Relaxed point defects in CaO (Fm-3m)

Each is one defect in a periodic cell, named by the atoms that it adds and removes. Nearby atoms may have rearranged, and its site needn't be the most stable one. Unless it was free, the lattice is the bulk crystal's, which may come from another functional.

Fe in place of one Ca atom (Ca26FeO27, atomic moments summing to 3.9 μB), loosely relaxed in r2SCAN:
54
Lattice="-7.1919 0 7.1919 0 7.1919 7.1919 -7.1919 7.1919 0" pbc="T T T"
O -7.186 7.194 2.124
Ca -4.791 2.398 2.391
O -2.391 2.389 2.392
O -4.8 4.8 2.39
Ca -2.397 4.79 2.395
Ca -7.188 2.394 4.825
O -4.796 2.393 4.787
Ca -2.396 2.401 4.787
Ca -9.587 4.795 4.792
O -7.189 4.814 4.775
Ca -4.79 4.794 4.788
O -2.389 4.801 4.793
Ca -11.989 7.193 4.825
O -9.568 7.194 4.777
Ca -7.192 7.189 4.806
O -4.817 7.192 4.78
Ca -2.398 7.194 4.819
O -7.191 9.564 4.78
Ca -7.187 11.985 4.821
O -7.191 2.409 7.189
Ca -4.812 2.378 7.183
O -9.582 4.8 7.189
Ca -7.189 4.794 7.185
O -4.797 4.799 7.186
O -11.966 7.191 7.19
Ca -9.585 7.193 7.186
O -7.189 7.191 7.187
Ca -4.793 7.19 7.189
O -2.411 7.193 7.185
O -9.582 9.585 7.185
Ca -7.191 9.588 7.19
O -4.798 9.583 7.186
Ca -9.568 12.006 7.192
O -7.19 11.972 7.186
Ca -7.194 11.99 9.55
Ca -7.19 2.399 9.555
O -7.19 4.82 9.595
Ca -4.793 4.793 9.584
Ca -11.982 7.192 9.556
O -9.562 7.189 9.595
Ca -7.187 7.195 9.568
O -4.812 7.192 9.599
Ca -2.391 7.188 9.551
O -11.989 9.584 9.581
Ca -9.587 9.587 9.583
O -7.189 9.569 9.6
O -9.585 11.988 9.587
Ca -11.984 9.591 11.98
O -9.581 9.586 11.981
O -11.987 11.992 11.979
O -7.194 7.19 12.254
Fe -7.191 7.193 14.379
Ca -9.567 9.57 14.379
Ca -12.006 12.006 14.375

Fe in place of one Ca atom (Ca26FeO27, charge +2, atomic moments summing to 3.9 μB), loosely relaxed in r2SCAN:
54
Lattice="-7.1919 0 7.1919 0 7.1919 7.1919 -7.1919 7.1919 0" pbc="T T T"
Fe -7.19 7.193 0.005
Ca -4.784 2.407 2.398
O -2.384 2.386 2.369
Ca -7.19 4.821 2.422
O -4.804 4.807 2.369
Ca -2.403 4.786 2.399
Ca -9.56 7.192 2.422
O -7.191 7.19 2.394
Ca -4.822 7.193 2.423
Ca -7.189 9.56 2.423
O -4.804 2.384 4.814
Ca -2.403 2.405 4.785
O -7.189 4.78 4.824
Ca -4.784 4.785 4.785
O -2.384 4.805 4.815
O -9.602 7.191 4.824
Ca -7.188 7.193 4.775
O -4.775 7.19 4.826
O -7.19 9.605 4.825
O -7.189 1.924 7.19
Ca -4.802 2.388 7.189
O -9.582 4.8 7.189
Ca -7.19 4.848 7.186
O -4.799 4.802 7.185
O -12.462 7.192 7.19
Ca -9.532 7.191 7.186
O -7.19 7.192 7.184
Ca -4.848 7.192 7.187
O -1.918 7.191 7.188
Ca -7.189 9.537 7.188
O -9.58 9.582 7.185
O -4.797 9.583 7.188
Ca -9.578 11.995 7.19
O -7.19 12.462 7.189
O -7.191 4.777 9.548
O -9.605 7.192 9.548
O -4.777 7.194 9.549
O -7.189 9.604 9.549
Ca -7.191 7.19 9.595
O -11.994 9.579 9.564
Ca -9.593 9.597 9.585
Ca -11.978 11.98 9.585
O -9.577 11.998 9.565
Ca -7.189 4.826 11.952
Ca -9.555 7.191 11.952
O -7.189 7.192 11.965
Ca -4.823 7.19 11.953
Ca -11.977 9.596 11.979
O -9.577 9.577 12.002
Ca -7.19 9.559 11.953
O -11.995 11.996 12.002
Ca -9.594 11.977 11.981
Ca -9.578 9.581 14.377
Ca -11.993 11.994 14.378

Fe in place of one Ca atom (Ca26FeO27, charge +4, atomic moments summing to 2.1 μB), loosely relaxed in r2SCAN:
54
Lattice="-7.1919 0 7.1919 0 7.1919 7.1919 -7.1919 7.1919 0" pbc="T T T"
O -7.188 7.193 1.945
Ca -4.788 2.4 2.409
O -2.38 2.384 2.369
O -4.808 4.808 2.371
Ca -2.399 4.793 2.404
O -4.806 2.384 4.815
Ca -2.395 2.403 4.779
O -7.186 4.799 4.801
Ca -4.787 4.795 4.78
O -2.378 4.811 4.811
O -9.58 7.196 4.803
Ca -7.194 7.186 4.831
O -4.807 7.193 4.798
Ca -2.397 7.195 4.798
O -7.188 9.574 4.799
Ca -7.187 11.984 4.797
O -7.19 1.95 7.186
O -9.583 4.796 7.188
Ca -7.19 4.841 7.187
O -4.799 4.798 7.186
Ca -2.383 4.804 7.188
O -12.432 7.192 7.185
Ca -9.541 7.189 7.189
O -7.188 7.194 7.188
Ca -4.835 7.189 7.183
O -1.949 7.191 7.189
Ca -7.193 9.549 7.185
Ca -11.996 9.578 7.192
O -9.583 9.582 7.185
O -4.8 9.583 7.192
O -7.189 12.433 7.188
Ca -7.19 7.192 9.547
Ca -7.189 2.397 9.578
O -7.19 4.805 9.573
Ca -11.984 7.192 9.577
O -9.577 7.193 9.575
O -4.802 7.192 9.568
Ca -2.393 7.192 9.583
O -11.999 9.575 9.567
Ca -9.588 9.591 9.591
O -7.189 9.58 9.57
Ca -11.983 11.984 9.593
O -9.574 12.001 9.564
Ca -7.191 11.989 9.58
Ca -4.797 7.193 11.981
Ca -11.979 9.594 11.976
O -9.571 9.579 12
Ca -7.188 9.582 11.984
O -11.995 12.002 12.001
Ca -9.586 11.988 11.972
O -7.191 7.189 12.425
Fe -7.192 7.192 14.38
Ca -9.579 9.576 14.376
Ca -11.996 11.995 14.378

Fe in place of one Ca atom (Ca26FeO27, charge -1, atomic moments summing to 3.1 μB), relaxed in r2SCAN:
54
Lattice="-7.1919 0 7.1919 0 7.1919 7.1919 -7.1919 7.1919 0" pbc="T T T"
O -2.398 2.398 2.393
Ca -7.195 4.842 2.361
O -4.793 4.795 2.388
Ca -9.538 7.189 2.362
Ca -4.837 7.196 2.362
Ca -7.189 9.54 2.358
O -7.188 7.191 2.495
O -4.786 2.399 4.793
Ca -9.58 4.798 4.789
O -7.188 4.788 4.798
Ca -4.795 4.798 4.783
O -2.397 4.79 4.793
O -9.596 7.192 4.796
Ca -7.193 7.192 4.804
O -4.788 7.191 4.798
Ca -9.58 9.584 4.788
O -7.188 9.597 4.795
Ca -4.796 9.585 4.788
Ca -9.565 2.377 7.188
O -7.19 2.398 7.187
Ca -4.817 2.373 7.189
O -9.585 4.796 7.188
Ca -7.187 4.784 7.189
O -4.788 4.789 7.184
Ca -2.371 4.818 7.188
O -11.987 7.191 7.186
Ca -9.599 7.195 7.185
O -7.189 7.192 7.187
Ca -4.78 7.188 7.188
O -2.393 7.193 7.189
O -9.591 9.594 7.187
Ca -7.193 9.599 7.185
O -4.794 9.587 7.187
O -7.189 11.985 7.188
Ca -9.587 4.796 9.589
O -7.194 4.787 9.578
Ca -4.802 4.803 9.584
O -9.591 7.19 9.576
Ca -7.186 7.191 9.571
O -4.784 7.195 9.578
O -11.979 9.597 9.583
Ca -9.581 9.583 9.588
O -7.189 9.595 9.575
Ca -4.796 9.589 9.588
O -9.596 11.981 9.583
O -7.192 7.193 11.88
Ca -7.188 4.844 12.017
Ca -9.542 7.191 12.012
Ca -4.842 7.191 12.012
Ca -7.188 9.541 12.013
O -9.59 9.592 11.983
O -11.978 11.983 11.979
Fe -7.191 7.192 14.381
Ca -12.006 12.007 14.375

Fe in place of one Ca atom (Ca26FeO27, charge +1, atomic moments summing to 4.8 μB), loosely relaxed in r2SCAN:
54
Lattice="-7.1919 0 7.1919 0 7.1919 7.1919 -7.1919 7.1919 0" pbc="T T T"
O -7.19 7.192 2.189
Ca -2.385 0.001 2.383
Ca -4.789 2.401 2.398
O -2.389 2.392 2.385
Ca -7.188 4.808 2.383
O -4.798 4.799 2.385
Ca -2.399 4.791 2.398
O -4.799 2.391 4.798
Ca -2.398 2.401 4.786
O -7.189 4.8 4.8
Ca -4.788 4.791 4.785
O -2.387 4.801 4.798
O -9.579 7.192 4.799
Ca -7.19 7.191 4.788
O -4.8 7.192 4.799
O -7.189 9.582 4.8
O -7.187 2.156 7.187
Ca -11.997 4.811 7.188
O -9.578 4.8 7.188
Ca -7.19 4.806 7.187
O -4.804 4.802 7.187
Ca -2.386 4.806 7.188
O -12.195 7.194 7.187
Ca -9.585 7.192 7.187
O -7.189 7.192 7.187
Ca -4.796 7.192 7.186
O -2.179 7.189 7.188
Ca -11.993 9.576 7.188
O -9.576 9.581 7.187
Ca -7.189 9.58 7.186
O -4.8 9.583 7.188
O -7.193 12.224 7.187
Ca -7.191 2.385 9.575
O -7.19 4.802 9.573
Ca -11.995 7.19 9.574
O -9.578 7.191 9.575
Ca -7.19 7.192 9.585
O -4.801 7.192 9.573
O -11.991 9.583 9.578
Ca -9.59 9.592 9.589
O -7.189 9.583 9.572
Ca -11.981 11.984 9.589
O -9.58 11.992 9.578
Ca -7.188 4.808 11.99
Ca -9.576 7.194 11.991
Ca -4.804 7.19 11.991
Ca -11.981 9.592 11.978
O -9.581 9.585 11.99
Ca -7.191 9.575 11.989
O -11.99 11.991 11.99
Ca -9.59 11.983 11.978
O -7.19 7.191 12.185
Fe -7.194 7.195 14.378
Ca -9.575 9.574 14.38

Fe in place of one Ca atom (Ca63FeO64, charge -2, atomic moments summing to 2.6 μB), loosely relaxed in r2SCAN:
128
Lattice="-9.5892 0 9.5892 0 9.5892 9.5892 -9.5892 9.5892 0" pbc="T T T"
Fe -0.012 0.078 0.072
O -2.403 2.401 2.402
Ca -0.005 2.354 2.36
O -4.796 4.793 2.398
Ca -2.394 4.787 2.391
O -7.192 7.188 2.397
O -9.585 9.588 2.438
O -4.796 2.399 4.793
O -7.191 4.793 4.792
Ca -4.795 4.794 4.794
O -2.4 4.794 4.794
Ca -0.001 4.795 4.795
Ca -11.982 7.197 4.786
O -9.59 7.19 4.8
Ca -7.198 7.196 4.786
O -4.795 7.189 4.793
O -11.987 9.587 4.801
Ca -9.59 9.588 4.787
O -7.19 9.587 4.801
Ca -4.795 9.588 4.794
Ca -11.982 11.978 4.787
O -9.59 11.987 4.802
Ca -7.198 11.979 4.788
O -7.189 2.398 7.187
Ca -11.981 4.786 7.196
O -9.59 4.795 7.192
Ca -7.197 4.786 7.194
O -4.794 4.793 7.189
Ca -14.393 7.197 7.196
O -11.987 7.19 7.192
Ca -9.59 7.187 7.189
O -7.193 7.19 7.192
Ca -4.787 7.196 7.196
O -2.398 7.19 7.191
O -14.379 9.587 7.191
Ca -11.989 9.587 7.188
O -9.589 9.587 7.195
Ca -7.19 9.587 7.188
O -4.801 9.587 7.189
Ca -14.391 11.978 7.195
O -11.987 11.985 7.193
Ca -9.591 11.987 7.188
O -7.194 11.985 7.193
Ca -4.788 11.978 7.196
Ca -11.98 14.39 7.196
O -9.59 14.379 7.19
Ca -7.199 14.39 7.196
O -9.589 2.404 9.589
O -11.987 4.796 9.588
Ca -9.59 4.779 9.589
O -7.193 4.796 9.587
Ca -4.795 4.794 9.589
O -14.379 7.19 9.588
Ca -11.988 7.186 9.587
O -9.59 7.19 9.587
Ca -7.191 7.186 9.589
O -4.801 7.189 9.588
O -16.735 9.591 9.595
Ca -14.39 9.588 9.589
O -11.982 9.587 9.588
Ca -9.59 9.587 9.587
O -7.197 9.587 9.586
Ca -4.79 9.588 9.589
O -2.444 9.589 9.587
Ca -16.818 11.942 9.587
Ca -2.361 11.942 9.595
O -14.377 11.987 9.588
Ca -11.989 11.987 9.588
O -9.59 11.981 9.587
Ca -7.191 11.987 9.589
O -4.803 11.987 9.587
O -11.989 14.377 9.587
Ca -9.59 14.39 9.588
O -7.191 14.378 9.587
Ca -4.796 14.383 9.589
O -9.591 16.738 9.592
Ca -11.943 16.824 9.592
Ca -7.238 16.824 9.587
Ca -16.826 9.591 11.94
Ca -2.348 9.59 11.934
Ca -9.594 16.821 11.942
O -9.59 4.797 11.985
Ca -7.199 4.787 11.98
Ca -14.392 7.196 11.979
O -11.987 7.191 11.984
Ca -9.589 7.186 11.985
O -7.194 7.191 11.985
Ca -4.788 7.197 11.98
O -14.377 9.587 11.989
Ca -11.99 9.588 11.986
O -9.591 9.587 11.977
Ca -7.19 9.587 11.986
O -4.802 9.587 11.986
O -16.779 11.991 11.99
Ca -14.391 11.979 11.98
O -11.986 11.985 11.984
Ca -9.59 11.987 11.986
O -7.194 11.984 11.984
Ca -4.789 11.978 11.98
O -14.385 14.382 11.988
Ca -11.982 14.389 11.98
O -9.59 14.376 11.988
Ca -7.199 14.389 11.979
O -11.991 16.776 11.989
Ca -11.981 7.196 14.39
O -9.59 7.188 14.375
Ca -7.199 7.198 14.39
O -11.992 9.587 14.374
Ca -9.59 9.588 14.383
O -7.19 9.587 14.374
Ca -4.795 9.588 14.383
O -14.384 11.988 14.383
Ca -11.981 11.978 14.389
O -9.59 11.989 14.373
Ca -7.198 11.977 14.389
O -16.78 14.383 14.383
Ca -14.385 14.383 14.384
O -11.989 14.381 14.383
Ca -9.59 14.382 14.383
O -14.386 16.778 14.383
O -9.593 9.591 16.708
Ca -9.588 7.241 16.826
Ca -11.936 9.589 16.827
Ca -7.247 9.589 16.83
Ca -9.587 11.937 16.817
O -11.989 11.988 16.779
O -14.385 14.382 16.779
O -16.782 16.78 16.779

Fe in place of one Ca atom (Ca63FeO64, charge +3, atomic moments summing to 2.9 μB), relaxed in r2SCAN:
128
Lattice="-9.5892 0 9.5892 0 9.5892 9.5892 -9.5892 9.5892 0" pbc="T T T"
Fe 0 0 0.001
Ca -2.399 2.399 0
Ca -4.794 4.794 0
Ca -7.19 7.19 0
O -9.589 9.589 1.944
Ca -2.399 0 2.399
Ca -4.793 2.403 2.403
O -2.375 2.375 2.375
Ca 0 2.399 2.399
Ca -7.186 4.796 2.403
O -4.795 4.795 2.386
Ca -2.403 4.793 2.403
Ca -9.589 7.19 2.399
O -7.214 7.214 2.375
Ca -4.796 7.186 2.403
Ca -7.19 9.589 2.399
Ca -4.795 0 4.794
Ca -7.186 2.403 4.796
O -4.795 2.387 4.794
Ca -2.403 2.403 4.793
Ca -9.589 4.794 4.794
O -7.203 4.795 4.794
Ca -4.795 4.794 4.794
O -2.387 4.795 4.794
Ca 0 4.795 4.794
O -9.589 7.223 4.765
Ca -7.186 7.186 4.793
O -4.795 7.203 4.794
Ca -2.403 7.186 4.796
O -11.955 9.59 4.765
O -7.223 9.589 4.765
Ca -4.794 9.589 4.794
O -9.59 11.955 4.765
Ca -9.589 9.589 4.893
Ca -7.191 0 7.19
Ca -9.589 2.398 7.19
O -7.214 2.375 7.213
Ca -4.796 2.403 7.186
O -9.589 4.765 7.223
Ca -7.186 4.793 7.186
O -4.795 4.795 7.202
Ca -2.403 4.796 7.186
O -11.983 7.195 7.194
Ca -9.589 7.188 7.188
O -7.195 7.195 7.195
Ca -4.793 7.186 7.186
O -2.375 7.214 7.214
Ca 0 7.191 7.19
O -14.412 9.589 7.223
Ca -11.99 9.589 7.188
O -9.589 9.589 7.189
Ca -7.189 9.589 7.188
O -4.765 9.589 7.223
Ca -2.398 9.589 7.19
O -11.983 11.984 7.195
Ca -9.589 11.99 7.188
O -7.195 11.983 7.195
O -9.589 14.412 7.223
O -9.589 1.942 9.589
Ca -7.19 2.399 9.589
O -11.955 4.766 9.59
O -7.224 4.765 9.589
Ca -4.794 4.794 9.589
Ca -9.589 4.895 9.589
O -14.413 7.223 9.588
Ca -11.99 7.188 9.589
O -9.589 7.19 9.589
Ca -7.188 7.188 9.589
O -4.765 7.224 9.589
Ca -2.399 7.19 9.589
O -17.239 9.589 9.589
Ca -14.282 9.589 9.589
O -11.988 9.589 9.589
Ca -9.589 9.589 9.589
O -7.191 9.589 9.589
Ca -4.896 9.589 9.589
O -1.939 9.589 9.589
O -14.413 11.954 9.589
Ca -11.99 11.99 9.589
O -9.589 11.988 9.589
Ca -7.189 11.99 9.589
O -4.766 11.955 9.59
Ca -9.589 14.284 9.589
O -11.955 14.413 9.589
O -7.223 14.413 9.588
O -9.589 17.236 9.589
O -9.59 4.766 11.955
O -11.983 7.195 11.983
Ca -9.589 7.188 11.99
O -7.195 7.195 11.983
O -14.413 9.589 11.954
Ca -11.989 9.589 11.99
O -9.589 9.589 11.989
Ca -7.189 9.589 11.991
O -4.766 9.59 11.955
O -16.803 11.965 11.964
Ca -14.385 11.992 11.992
O -11.983 11.983 11.983
Ca -9.589 11.99 11.99
O -7.195 11.983 11.983
Ca -16.775 14.382 11.992
O -14.384 14.384 11.975
Ca -11.992 14.385 11.992
O -9.589 14.413 11.954
Ca -14.382 16.776 11.992
O -11.965 16.803 11.964
Ca -9.589 9.589 14.286
O -9.588 7.222 14.412
O -11.955 9.589 14.413
O -7.223 9.589 14.412
Ca -16.775 11.992 14.382
O -14.384 11.976 14.384
Ca -11.992 11.992 14.385
O -9.589 11.955 14.413
O -16.792 14.384 14.383
Ca -14.384 14.384 14.383
O -11.976 14.384 14.384
Ca -16.775 16.775 14.385
O -14.384 16.792 14.383
Ca -11.992 16.776 14.382
Ca -14.382 11.992 16.775
O -11.965 11.965 16.803
Ca -16.775 14.385 16.775
O -14.384 14.384 16.791
Ca -11.992 14.382 16.775
O -16.803 16.803 16.803
Ca -14.385 16.775 16.775
O -9.589 9.589 17.229

Fe in place of one Ca atom (Ca26FeO27, charge +3, atomic moments summing to 3 μB), relaxed in HSE06:
54
Lattice="-7.1919 0 7.1919 0 7.1919 7.1919 -7.1919 7.1919 0" pbc="T T T"
O -7.19 7.192 1.952
Ca -4.785 2.405 2.4
O -2.376 2.378 2.374
O -4.811 4.814 2.374
Ca -2.403 4.786 2.4
O -4.812 2.377 4.809
Ca -2.403 2.405 4.784
O -7.189 4.809 4.803
Ca -4.785 4.786 4.783
O -2.376 4.814 4.809
O -9.573 7.192 4.804
Ca -7.189 7.192 4.846
O -4.806 7.191 4.804
O -7.19 9.575 4.804
Fe -7.19 0 7.189
O -7.189 1.954 7.187
Ca -4.789 2.4 7.186
O -9.574 4.808 7.186
O -4.807 4.809 7.188
Ca -2.398 4.791 7.186
Ca -7.19 4.852 7.187
O -12.434 7.192 7.187
Ca -9.526 7.192 7.188
O -7.19 7.192 7.188
Ca -4.854 7.192 7.187
O -1.945 7.192 7.187
Ca -7.189 9.531 7.188
O -9.572 9.574 7.188
O -4.805 9.576 7.186
O -7.19 12.429 7.187
Ca -7.19 7.192 9.531
Ca -7.191 2.401 9.588
O -7.189 4.808 9.571
Ca -11.98 7.191 9.588
O -9.574 7.192 9.571
O -4.806 7.192 9.57
Ca -2.399 7.192 9.588
O -12.004 9.57 9.564
Ca -9.595 9.597 9.593
O -7.19 9.576 9.571
Ca -11.976 11.979 9.593
O -9.568 12.006 9.564
Ca -7.189 11.982 9.588
Ca -7.189 4.792 11.979
Ca -9.59 7.192 11.978
Ca -4.79 7.191 11.979
Ca -11.977 9.597 11.973
O -9.568 9.57 12.002
Ca -7.19 9.592 11.979
O -12.003 12.005 12.002
Ca -9.595 11.978 11.973
O -7.19 7.192 12.414
Ca -9.591 9.593 14.38
Ca -11.981 11.982 14.38

Fe in place of one Ca atom (Ca26FeO27, charge +2, atomic moments summing to 3.9 μB), relaxed in HSE06:
54
Lattice="-7.1919 0 7.1919 0 7.1919 7.1919 -7.1919 7.1919 0" pbc="T T T"
Fe -7.19 7.192 0.007
Ca -4.782 2.407 2.395
O -2.384 2.387 2.373
Ca -7.19 4.824 2.422
O -4.803 4.806 2.373
Ca -2.404 4.786 2.396
Ca -9.557 7.192 2.423
O -7.19 7.191 2.372
Ca -4.823 7.192 2.424
Ca -7.189 9.558 2.424
O -4.804 2.386 4.81
Ca -2.405 2.406 4.788
O -7.19 4.781 4.826
Ca -4.783 4.785 4.788
O -2.384 4.805 4.811
O -9.601 7.191 4.826
Ca -7.189 7.193 4.778
O -4.777 7.191 4.827
O -7.19 9.604 4.827
O -7.189 1.923 7.189
Ca -4.8 2.39 7.188
O -9.58 4.802 7.189
O -4.801 4.804 7.186
Ca -2.388 4.801 7.189
Ca -7.19 4.865 7.186
O -12.461 7.193 7.19
Ca -9.515 7.191 7.186
O -7.19 7.192 7.185
Ca -4.864 7.192 7.187
O -1.919 7.191 7.189
Ca -7.189 9.519 7.187
O -9.578 9.58 7.186
O -4.8 9.581 7.188
O -7.191 12.461 7.189
O -7.19 4.778 9.546
O -9.603 7.192 9.546
O -4.778 7.193 9.546
O -7.189 9.604 9.547
Ca -7.19 7.191 9.594
O -11.994 9.579 9.566
Ca -9.595 9.598 9.583
Ca -11.976 11.979 9.583
O -9.577 11.997 9.567
Ca -7.19 4.829 11.952
Ca -9.552 7.192 11.951
O -7.189 7.192 11.986
Ca -4.826 7.191 11.952
Ca -11.976 9.598 11.981
O -9.577 9.578 12
Ca -7.19 9.556 11.952
O -11.995 11.997 12
Ca -9.596 11.977 11.982
Ca -9.58 9.582 14.378
Ca -11.992 11.993 14.378

Fe in place of one Ca atom (Ca26FeO27, charge +1, atomic moments summing to 4.8 μB), relaxed in HSE06:
54
Lattice="-7.1919 0 7.1919 0 7.1919 7.1919 -7.1919 7.1919 0" pbc="T T T"
O -7.19 7.192 2.176
Ca -2.381 0 2.38
Ca -4.788 2.402 2.398
O -2.389 2.391 2.385
Ca -7.19 4.811 2.379
O -4.799 4.8 2.385
Ca -2.4 4.79 2.398
O -4.8 2.391 4.797
Ca -2.401 2.404 4.784
O -7.188 4.801 4.8
Ca -4.786 4.788 4.784
O -2.388 4.801 4.796
O -9.578 7.193 4.799
Ca -7.19 7.192 4.802
O -4.801 7.191 4.799
O -7.191 9.581 4.799
O -7.189 2.15 7.187
Ca -4.806 2.381 7.188
O -9.578 4.801 7.187
Ca -7.19 4.817 7.187
O -4.803 4.803 7.187
Ca -2.381 4.809 7.187
O -12.206 7.193 7.187
Ca -9.572 7.191 7.187
O -7.189 7.192 7.187
Ca -4.808 7.192 7.187
O -2.167 7.191 7.187
O -9.576 9.58 7.187
Ca -7.189 9.568 7.187
O -4.801 9.582 7.188
O -7.191 12.229 7.187
Ca -7.19 2.381 9.571
O -7.189 4.802 9.574
Ca -11.999 7.191 9.57
O -9.578 7.192 9.575
Ca -7.19 7.192 9.573
O -4.8 7.191 9.574
O -11.991 9.583 9.578
Ca -9.593 9.595 9.589
O -7.191 9.582 9.574
Ca -11.979 11.981 9.589
O -9.581 11.992 9.577
Ca -7.189 4.81 11.996
Ca -9.573 7.193 11.995
Ca -4.807 7.191 11.996
Ca -11.98 9.594 11.977
O -9.581 9.584 11.988
Ca -7.191 9.573 11.995
O -11.99 11.992 11.988
Ca -9.591 11.982 11.977
O -7.19 7.192 12.2
Fe -7.193 7.194 14.38
Ca -9.573 9.574 14.379
Ca -12 12.003 14.379

Fe in place of one Ca atom (Ca26FeO27, atomic moments summing to 3.9 μB), relaxed in HSE06:
54
Lattice="-7.1919 0 7.1919 0 7.1919 7.1919 -7.1919 7.1919 0" pbc="T T T"
O -7.19 7.193 2.148
Ca -4.792 2.398 2.393
O -2.392 2.394 2.392
O -4.795 4.798 2.392
Ca -2.397 4.792 2.395
Ca -7.19 2.389 4.826
O -4.796 2.394 4.789
Ca -2.396 2.399 4.788
O -7.188 4.813 4.777
Ca -4.79 4.793 4.787
O -2.391 4.798 4.79
Ca -11.992 7.191 4.826
O -9.568 7.193 4.776
Ca -7.191 7.191 4.804
O -4.812 7.192 4.777
Ca -2.388 7.193 4.825
O -7.189 9.569 4.778
Ca -7.189 11.993 4.825
O -7.19 2.408 7.188
Ca -4.815 2.374 7.188
O -9.582 4.799 7.189
Ca -7.189 4.793 7.187
O -4.797 4.798 7.186
Ca -2.372 4.818 7.188
O -11.971 7.191 7.187
Ca -9.589 7.193 7.186
O -7.189 7.192 7.186
Ca -4.79 7.191 7.188
O -2.407 7.193 7.187
O -9.582 9.585 7.187
Ca -7.19 9.59 7.187
O -4.798 9.584 7.186
O -7.189 11.974 7.186
Ca -7.19 2.39 9.549
Ca -11.992 7.192 9.548
Ca -2.388 7.191 9.549
Ca -7.19 11.995 9.548
O -7.191 4.814 9.597
Ca -4.792 4.793 9.586
O -9.567 7.191 9.597
Ca -7.189 7.192 9.569
O -4.812 7.192 9.598
O -11.988 9.586 9.585
Ca -9.589 9.59 9.586
O -7.19 9.57 9.597
O -9.584 11.989 9.586
Ca -11.983 9.59 11.98
O -9.584 9.587 11.981
O -11.987 11.989 11.982
Ca -9.587 11.986 11.982
O -7.19 7.191 12.227
Fe -7.191 7.193 14.379
Ca -9.564 9.566 14.378
Ca -12.007 12.01 14.379

Fe in place of one Ca atom (Ca26FeO27, charge -1, atomic moments summing to 3 μB), relaxed in HSE06:
54
Lattice="-7.1919 0 7.1919 0 7.1919 7.1919 -7.1919 7.1919 0" pbc="T T T"
O -2.396 2.398 2.392
Ca -7.192 4.841 2.36
O -4.793 4.794 2.391
Ca -9.539 7.19 2.359
Ca -4.838 7.194 2.359
Ca -7.189 9.542 2.358
O -7.189 7.191 2.508
O -4.791 2.398 4.791
Ca -9.582 4.798 4.79
O -7.188 4.789 4.802
Ca -4.794 4.797 4.787
O -2.395 4.793 4.79
O -9.594 7.192 4.802
Ca -7.191 7.192 4.806
O -4.788 7.191 4.802
Ca -9.583 9.586 4.789
O -7.189 9.595 4.801
Ca -4.796 9.585 4.791
O -7.192 2.424 7.186
Ca -4.822 2.367 7.189
O -9.586 4.796 7.188
Ca -7.188 4.79 7.188
O -4.792 4.794 7.185
Ca -2.365 4.824 7.188
O -11.958 7.189 7.187
Ca -9.592 7.193 7.187
O -7.19 7.192 7.187
Ca -4.787 7.19 7.187
O -2.421 7.195 7.187
O -9.588 9.59 7.187
Ca -7.191 9.594 7.186
O -4.793 9.587 7.188
O -7.187 11.959 7.188
Ca -9.586 4.797 9.586
O -7.192 4.789 9.573
Ca -4.799 4.8 9.584
O -9.592 7.19 9.572
Ca -7.188 7.192 9.568
O -4.786 7.194 9.572
O -11.982 9.592 9.586
Ca -9.583 9.584 9.585
O -7.189 9.594 9.571
Ca -4.795 9.588 9.586
O -9.59 11.983 9.585
O -7.191 7.192 11.866
Ca -7.188 4.842 12.016
Ca -9.541 7.192 12.015
Ca -4.84 7.191 12.015
Ca -7.19 9.543 12.014
O -9.589 9.591 11.981
O -11.981 11.984 11.98
Fe -7.191 7.192 14.38
Ca -9.559 9.561 14.379
Ca -12.012 12.014 14.377

Fe in place of one Ca atom (Ca26FeO27, charge -2, atomic moments summing to 2.6 μB), loosely relaxed in HSE06:
54
Lattice="-7.1919 0 7.1919 0 7.1919 7.1919 -7.1919 7.1919 0" pbc="T T T"
Fe -7.196 7.276 0.109
O -2.397 2.394 2.396
O -4.792 4.798 2.394
O -7.191 7.194 2.413
O -4.795 2.394 4.786
Ca -9.583 4.794 4.797
O -7.193 4.791 4.782
Ca -4.794 4.793 4.793
O -2.389 4.8 4.79
O -9.594 7.189 4.785
Ca -7.191 7.188 4.78
O -4.787 7.192 4.785
Ca -9.583 9.589 4.793
O -7.186 9.587 4.784
Ca -4.796 9.588 4.796
Ca -4.828 2.361 7.187
O -7.187 2.463 7.186
O -9.588 4.798 7.187
Ca -7.188 4.797 7.183
O -4.789 4.795 7.186
O -11.932 7.197 7.188
Ca -9.585 7.193 7.184
O -7.189 7.184 7.177
Ca -4.793 7.186 7.184
O -2.445 7.194 7.189
O -9.591 9.584 7.186
Ca -7.191 9.573 7.184
O -4.791 9.581 7.186
O -7.194 11.882 7.189
Ca -9.544 12.02 7.189
Ca -4.841 12.024 7.189
Ca -7.194 12.014 9.539
Ca -7.184 2.367 9.55
Ca -9.585 4.791 9.578
O -7.195 4.79 9.585
Ca -4.798 4.795 9.578
Ca -12.009 7.195 9.552
O -9.592 7.187 9.584
Ca -7.189 7.189 9.578
O -4.786 7.194 9.584
Ca -2.371 7.188 9.555
O -11.983 9.589 9.589
Ca -9.582 9.586 9.577
O -7.185 9.589 9.587
Ca -4.794 9.591 9.577
O -9.588 11.988 9.587
O -7.19 7.197 11.911
Ca -7.189 4.834 12.024
Ca -9.547 7.193 12.013
Ca -4.833 7.193 12.014
Ca -7.188 9.549 12.014
O -9.588 9.588 11.978
O -11.983 11.988 11.98
Ca -9.549 9.551 14.379
